Relaxed crystal structures

Sm3ReO8 (P21/c), relaxed in r2SCAN:
{"group": "P2_1/c", "cell": {"a": 7.341, "b": 6.1, "c": 14.688, "beta": 110.89}, "sites": [["Sm", "4e", 0.0966, 0.2402, 0.2011], ["Sm", "4e", 0.1614, 0.2017, 0.446], ["Sm", "4e", 0.3955, 0.6876, 0.3338], ["Re", "4e", 0.321, 0.7451, 0.0906], ["O", "4e", 0.0915, 0.6983, 0.9825], ["O", "4e", 0.1462, 0.0285, 0.8407], ["O", "4e", 0.1698, 0.6522, 0.1689], ["O", "4e", 0.1859, 0.5287, 0.827], ["O", "4e", 0.2515, 0.0415, 0.0957], ["O", "4e", 0.3769, 0.0486, 0.5896], ["O", "4e", 0.4714, 0.2043, 0.7895], ["O", "4e", 0.4745, 0.699, 0.5211]]}

Re2O7 (Cmc21), relaxed in r2SCAN:
{"group": "Cmc2_1", "cell": {"a": 16.112, "b": 5.501, "c": 5.393}, "sites": [["Re", "8b", 0.1121, 0.2555, 0.53], ["O", "4a", 0, 0.2953, 0.4173], ["O", "8b", 0.2099, 0.1703, 0.452], ["O", "8b", 0.0883, -0.0696, 0.2783], ["O", "8b", 0.1253, 0.4676, 0.1784]]}

Re2O7 (R-3), relaxed in r2SCAN:
{"group": "R-3", "cell": {"a": 7.896, "c": 7.893}, "sites": [["Re", "6c", 0, 0, 0.2353], ["O", "3a", 0, 0, 0], ["O", "18f", 0.219, 0.1733, 0.3138]]}

Re2O7 (P212121), relaxed in r2SCAN:
{"group": "P2_12_12_1", "cell": {"a": 5.476, "b": 12.581, "c": 15.363}, "sites": [["Re", "4a", 0.0641, 0.2337, 0.1375], ["Re", "4a", 0.065, 0.4731, 0.867], ["Re", "4a", 0.1741, 0.0252, 0.8586], ["Re", "4a", 0.1862, 0.782, 0.1371], ["O", "4a", 0.0045, 0.2588, 0.2722], ["O", "4a", 0.0067, 0.4438, 0.9725], ["O", "4a", 0.0101, 0.5017, 0.7341], ["O", "4a", 0.0136, 0.2122, 0.0306], ["O", "4a", 0.0294, 0.9892, 0.9513], ["O", "4a", 0.0494, 0.7421, 0.0439], ["O", "4a", 0.0559, 0.29, 0.6513], ["O", "4a", 0.0701, 0.0491, 0.3482], ["O", "4a", 0.2249, 0.0824, 0.6317], ["O", "4a", 0.2309, 0.8401, 0.3609], ["O", "4a", 0.239, 0.423, 0.3742], ["O", "4a", 0.239, 0.6315, 0.3365], ["O", "4a", 0.2403, 0.8724, 0.6644], ["O", "4a", 0.2419, 0.6612, 0.6368]]}

Re2O7 (P21/c), relaxed in r2SCAN:
{"group": "P2_1/a", "cell": {"a": 5.477, "b": 12.84, "c": 8.409, "beta": 111.67}, "sites": [["Re", "4e", 0.7023, 0.8519, 0.7881], ["Re", "4e", 0.8094, 0.4082, 0.7795], ["O", "4e", 0.7946, 0.8737, 0.0516], ["O", "4e", 0.5244, 0.8327, 0.5786], ["O", "4e", 0.5702, 0.386, 0.5866], ["O", "4e", 0.0695, 0.3324, 0.7944], ["O", "4e", 0.9201, 0.539, 0.7966], ["O", "4e", 0.9197, 0.7454, 0.8387], ["O", "4e", 0.9019, 0.9522, 0.7837]]}

Sm6ReO12 (R-3), relaxed in r2SCAN:
{"group": "R-3", "cell": {"a": 9.995, "c": 9.545}, "sites": [["Re", "3a", 0, 0, 0], ["Sm", "18f", 0.1223, 0.4106, 0.0216], ["O", "18f", 0.1814, 0.0402, 0.1076], ["O", "18f", 0.1439, 0.4415, 0.2643]]}

Re2O7 (P21/m), relaxed in r2SCAN:
{"group": "P2_1/m", "cell": {"a": 5.744, "b": 5.561, "c": 8.971, "beta": 107.07}, "sites": [["Re", "2e", 0.1931, 0.25, 0.3189], ["Re", "2e", 0.2245, 0.25, 0.8856], ["O", "2e", 0.133, 0.25, 0.0529], ["O", "2e", 0.1381, 0.25, 0.4943], ["O", "2e", 0.5332, 0.25, 0.9377], ["O", "4f", 0.1153, 0.5106, 0.7803], ["O", "4f", 0.3788, 0.0105, 0.3252]]}

Re2O7 (P-1), relaxed in r2SCAN:
{"group": "P-1", "cell": {"a": 5.721, "b": 5.533, "c": 8.943, "alpha": 90.3, "beta": 107.2, "gamma": 90.67}, "sites": [["Re", "2i", 0.1969, 0.2686, 0.3213], ["Re", "2i", 0.2231, 0.2551, 0.8841], ["O", "2i", 0.1396, 0.2682, 0.0547], ["O", "2i", 0.1413, 0.253, 0.4968], ["O", "2i", 0.5316, 0.2334, 0.9325], ["O", "2i", 0.1398, 0.5242, 0.7831], ["O", "2i", 0.0823, 1.0014, 0.7767], ["O", "2i", 0.4185, 0.0635, 0.3313], ["O", "2i", 0.3443, 0.5384, 0.3256]]}

Sm2O3 (Ia-3), relaxed in PBEsol:
{"group": "Ia-3", "cell": {"a": 10.869}, "sites": [["Sm", "8a", 0, 0, 0], ["Sm", "24d", 0.2816, 0, 0.25], ["O", "48e", 0.1, 0.1406, 0.6289]]}
